Relaxed structures: PtTeS on PtSSe

In the stack, the two sheets are strained by up to about 3% to share a cell.

The stack (Pt25S25Se13Te12), relaxed in r2SCAN+rVV10:
75
Lattice="13.0067 0 0 -6.5034 11.2642 0 0 0 22.5192" pbc="T T F"
S 7.498 0.288 7.001
S 4.002 1.163 6.999
S 0.499 2.024 7
S 10.002 2.884 7
S 6.506 3.755 7.002
S 3.002 4.626 7.004
S -0.499 5.487 7.005
S 9.01 6.35 7.001
S 5.505 7.218 7
S 1.996 8.087 7.003
S -1.501 8.953 7.002
S -5.002 9.821 6.997
S 4.496 10.685 6.998
Pt 13.004 0 8.215
Pt 9.5 0.863 8.225
Pt 6.002 1.736 8.227
Pt 2.499 2.605 8.225
Pt -1.003 3.466 8.227
Pt 8.506 4.33 8.227
Pt 5.005 5.199 8.227
Pt 1.5 6.066 8.231
Pt -1.999 6.932 8.228
Pt 7.508 7.796 8.218
Pt 4 8.661 8.222
Pt 0.498 9.531 8.229
Pt -3 10.402 8.22
Se 1.993 0.585 9.561
Se 11.494 1.437 9.57
Se 8.001 2.307 9.586
Se 4.5 3.181 9.583
Se 0.992 4.044 9.582
Se -2.503 4.909 9.584
Se 7.015 5.775 9.577
Se 3.508 6.637 9.581
Se 0.001 7.512 9.586
Se -3.495 8.387 9.568
Se 6.008 9.235 9.557
Se 2.501 10.101 9.578
Se -1.003 10.985 9.58
S 2.488 0.161 12.879
S 8.981 0.18 12.863
S 5.735 2.043 12.856
S -0.76 2.057 12.871
S 2.486 3.925 12.861
S 8.982 3.926 12.857
S -0.773 5.8 12.857
S 5.717 5.802 12.863
S -4.031 7.667 12.873
S 2.473 7.684 12.86
S -0.77 9.548 12.861
S 5.724 9.564 12.885
Pt 0.313 0.173 14.08
Pt 6.815 0.171 14.07
Pt 3.566 2.047 14.073
Pt 10.065 2.049 14.071
Pt 0.312 3.926 14.073
Pt 6.813 3.923 14.068
Pt -2.941 5.799 14.073
Pt 3.562 5.804 14.072
Pt 0.309 7.678 14.072
Pt 6.811 7.677 14.076
Pt -2.94 9.553 14.076
Pt 3.558 9.559 14.075
Te 4.647 0.168 15.519
Te 11.147 0.172 15.52
Te 7.897 2.048 15.517
Te 1.397 2.053 15.523
Te -1.854 3.925 15.522
Te 4.646 3.927 15.519
Te 1.394 5.804 15.526
Te 7.898 5.799 15.518
Te -1.855 7.675 15.525
Te 4.641 7.68 15.523
Te -5.108 9.555 15.521
Te 1.39 9.555 15.523
